Relaxed structures: F-43m InP(110) on P21/m HfS3(001)

3 cells of InP(110) on 4 of HfS3(001), with [1-1-2] along [010]; the film is strained by +0.0% and −0.4% in the plane and +0.3% along its normal. The learned potential PET-MAD placed the film on the substrate, for up to three pairs of terminations. DFT then relaxed up to 6 Å on each side of the interface, with the rest of the substrate held and the rest of the film rigid, and the same atoms of each slab alone.

The strained slab of F-43m InP(110) alone (33 In and 33 P atoms), relaxed in r2SCAN+rVV10:
66
Lattice="7.1818 0 0 0 10.1914 0 0 0 34.56" pbc="T T F"
P 4.546 0.747 6.624
P 6.94 4.144 6.624
P 2.152 7.541 6.624
In 6.757 1.73 7.286
In 1.969 5.128 7.286
In 4.363 8.525 7.286
In 3.508 1.488 8.847
In 5.902 4.886 8.847
In 1.114 8.283 8.847
P 1.107 0.639 8.959
P 3.501 4.037 8.959
P 5.895 7.434 8.959
P 4.673 0.655 10.996
In 7.082 1.499 11.05
P 7.067 4.052 10.996
In 2.294 4.896 11.05
P 2.279 7.449 10.996
In 4.688 8.293 11.05
P 1.109 0.637 13.107
In 3.507 1.486 13.107
P 3.502 4.035 13.107
In 5.901 4.883 13.107
P 5.896 7.432 13.107
In 1.113 8.28 13.107
P 4.7 0.637 15.193
In 7.098 1.486 15.194
P 7.093 4.035 15.193
In 2.31 4.883 15.194
P 2.305 7.432 15.193
In 4.704 8.28 15.194
P 1.109 0.637 17.28
In 3.507 1.486 17.28
P 3.502 4.035 17.28
In 5.901 4.883 17.28
P 5.896 7.432 17.28
In 1.113 8.28 17.28
P 4.7 0.637 19.366
In 7.098 1.486 19.367
P 7.093 4.035 19.366
In 2.31 4.883 19.367
P 2.305 7.432 19.366
In 4.704 8.28 19.367
P 1.109 0.637 21.453
In 3.507 1.486 21.453
P 3.502 4.035 21.453
In 5.901 4.883 21.453
P 5.896 7.432 21.453
In 1.113 8.28 21.453
In 7.08 1.501 23.503
In 2.293 4.898 23.503
In 4.686 8.295 23.503
P 4.674 0.656 23.563
P 7.068 4.053 23.563
P 2.28 7.45 23.563
P 1.103 0.644 25.599
P 3.497 4.041 25.599
P 5.891 7.438 25.599
In 3.495 1.497 25.7
In 5.889 4.894 25.7
In 1.102 8.292 25.7
In 6.755 1.731 27.266
In 1.967 5.128 27.266
In 4.361 8.525 27.266
P 4.55 0.744 27.925
P 6.944 4.141 27.925
P 2.156 7.538 27.925
